Relaxed structures: Fm-3m Au(110) on P4mm BaTiO3(110)

2 cells of Au(110) on 1 of BaTiO3(110), with [001] along [001]; the film is strained by −1.8% and −3.3% in the plane and +4.1% along its normal. The learned potential PET-MAD placed the film on the substrate, for up to three pairs of terminations. DFT then relaxed up to 6 Å on each side of the interface, with the rest of the substrate held and the rest of the film rigid, and the same atoms of each slab alone.

The interface (Au16Ba7O21Ti7), relaxed in r2SCAN+rVV10:
51
Lattice="4.0379 0 0 0 5.6231 0 0 0 44.8" pbc="T T F"
O 1.973 1.396 6.505
Ba 4.036 5.618 7.527
O 3.964 2.929 7.688
Ti 2.059 2.592 7.769
O 1.956 4.353 9.012
O 1.985 1.456 9.176
Ba 0.016 2.79 10.525
Ti 2.103 5.542 10.482
O 3.947 5.612 10.48
O 1.974 1.406 11.908
O 1.974 4.217 11.908
Ba 0.013 0 13.314
Ti 2.087 2.812 13.314
O 3.953 2.812 13.314
O 1.974 1.406 14.719
O 1.974 4.217 14.719
Ti 2.087 0 16.125
O 3.953 0 16.125
Ba 0.013 2.812 16.125
O 1.974 1.406 17.531
O 1.974 4.217 17.531
Ba 0.013 0 18.937
Ti 2.087 2.812 18.937
O 3.953 2.812 18.937
O 1.968 1.444 20.314
O 1.977 4.245 20.384
Ba 0.014 2.832 21.713
O 3.938 0.033 21.772
Ti 2.107 5.592 21.775
O 1.984 1.536 23.04
O 1.943 4.409 23.275
Ti 2.081 2.7 24.416
O 3.945 2.937 24.507
Ba 4.021 0.008 24.865
O 1.95 1.433 25.685
Au 2.176 1.521 27.837
Au 2.147 4.314 27.75
Au 0.134 0.081 29.184
Au 0.134 2.928 29.204
Au 2.155 1.503 30.702
Au 2.147 4.317 30.75
Au 0.133 0.101 32.224
Au 0.133 2.908 32.228
Au 2.152 1.504 33.736
Au 2.152 4.316 33.736
Au 0.133 0.1 35.235
Au 0.133 2.911 35.235
Au 2.153 1.503 36.838
Au 2.153 4.314 36.838
Au 0.137 0.097 38.214
Au 0.137 2.908 38.214

The strained slab of Fm-3m Au(110) alone (Au16), relaxed in r2SCAN+rVV10:
16
Lattice="4.0379 0 0 0 5.6231 0 0 0 24" pbc="T T F"
Au 2.159 1.506 6.803
Au 2.159 4.318 6.803
Au 0.14 0.1 8.174
Au 0.14 2.912 8.174
Au 2.158 1.506 9.76
Au 2.158 4.318 9.76
Au 0.139 0.1 11.237
Au 0.139 2.912 11.237
Au 2.157 1.506 12.769
Au 2.157 4.318 12.769
Au 0.138 0.101 14.268
Au 0.138 2.913 14.268
Au 2.159 1.504 15.871
Au 2.159 4.316 15.871
Au 0.142 0.098 17.247
Au 0.142 2.91 17.247
